Relaxed structures: In0.5Al0.1875Ga0.3125As/In0.5Al0.5As on InP(001)

Each layer is strained to the substrate's lattice, and an alloy is one quasirandom cell.

A superlattice of the two layers (Al16As48Ga6In26), relaxed in r2SCAN:
96
Lattice="8.3226 0 0 0 8.3226 0 0 0 35.1037" pbc="T T T"
Ga 4.2 4.2 0.722
In 8.286 4.199 0.724
In 4.198 8.286 0.729
In 8.281 8.281 0.724
As 2.189 4.187 2.116
As 6.133 4.26 2.237
As 2.076 8.312 2.233
As 6.241 8.225 2.355
In 2.124 2.126 3.722
Al 6.207 6.207 3.736
In 6.208 2.117 3.751
In 2.119 6.21 3.756
As 8.213 6.132 5.143
As 0.011 2.188 5.251
As 4.276 6.242 5.257
As 4.159 2.078 5.362
Ga 8.289 4.193 6.639
In 8.291 8.291 6.646
Ga 4.191 4.19 6.651
Ga 4.198 8.292 6.664
As 2.078 4.271 7.95
As 6.24 4.169 8.055
As 2.186 8.218 8.056
As 6.139 0.005 8.162
Al 2.115 6.21 9.444
In 2.112 2.117 9.452
Ga 6.205 2.122 9.457
Al 6.214 6.216 9.455
As 0.004 6.242 10.725
As 8.213 2.079 10.844
As 4.164 6.135 10.838
As 4.268 2.183 10.955
Ga 4.2 4.197 12.352
In 8.287 4.198 12.355
In 4.198 8.285 12.36
In 8.28 8.283 12.359
As 2.189 4.155 13.748
As 2.078 0.012 13.865
As 6.134 4.28 13.864
As 6.239 8.207 13.984
In 2.125 2.12 15.389
In 6.207 2.116 15.354
In 2.119 6.207 15.356
Al 6.204 6.207 15.383
As 8.229 6.123 16.77
As 8.308 2.186 16.888
As 4.256 6.238 16.889
As 4.187 2.078 17.007
Al 4.192 4.191 18.28
Al 8.289 4.192 18.273
Al 4.195 8.287 18.286
In 8.284 8.281 18.277
As 2.079 4.184 19.554
As 6.24 4.256 19.671
As 2.187 8.305 19.667
As 6.128 8.226 19.785
In 2.12 2.119 21.168
In 6.208 2.115 21.198
In 2.117 6.207 21.203
Al 6.209 6.206 21.177
As 8.21 6.238 22.579
As 0.01 2.077 22.693
As 4.281 6.126 22.695
As 4.155 2.185 22.808
Al 4.193 4.191 24.2
In 8.284 4.194 24.202
In 4.196 8.284 24.199
In 8.282 8.282 24.201
As 2.185 4.275 25.603
As 6.128 4.161 25.718
As 2.078 8.214 25.717
As 6.239 0.001 25.832
In 2.116 2.116 27.105
Al 6.209 2.112 27.112
Al 2.112 6.209 27.1
Al 6.21 6.211 27.106
As 0 6.128 28.395
As 8.214 2.185 28.506
As 4.16 6.24 28.507
As 4.274 2.079 28.618
Al 4.19 4.191 29.905
Al 8.29 4.192 29.899
Al 4.19 8.29 29.912
In 8.285 8.285 29.908
As 2.078 4.155 31.181
As 2.186 0.01 31.298
As 6.239 4.279 31.291
As 6.124 8.21 31.41
In 2.121 2.123 32.83
In 6.21 2.119 32.796
In 2.115 6.206 32.8
Al 6.209 6.206 32.818
As 8.226 6.239 34.2
As 8.309 2.079 34.321
As 4.259 6.135 34.316
As 4.187 2.187 34.436
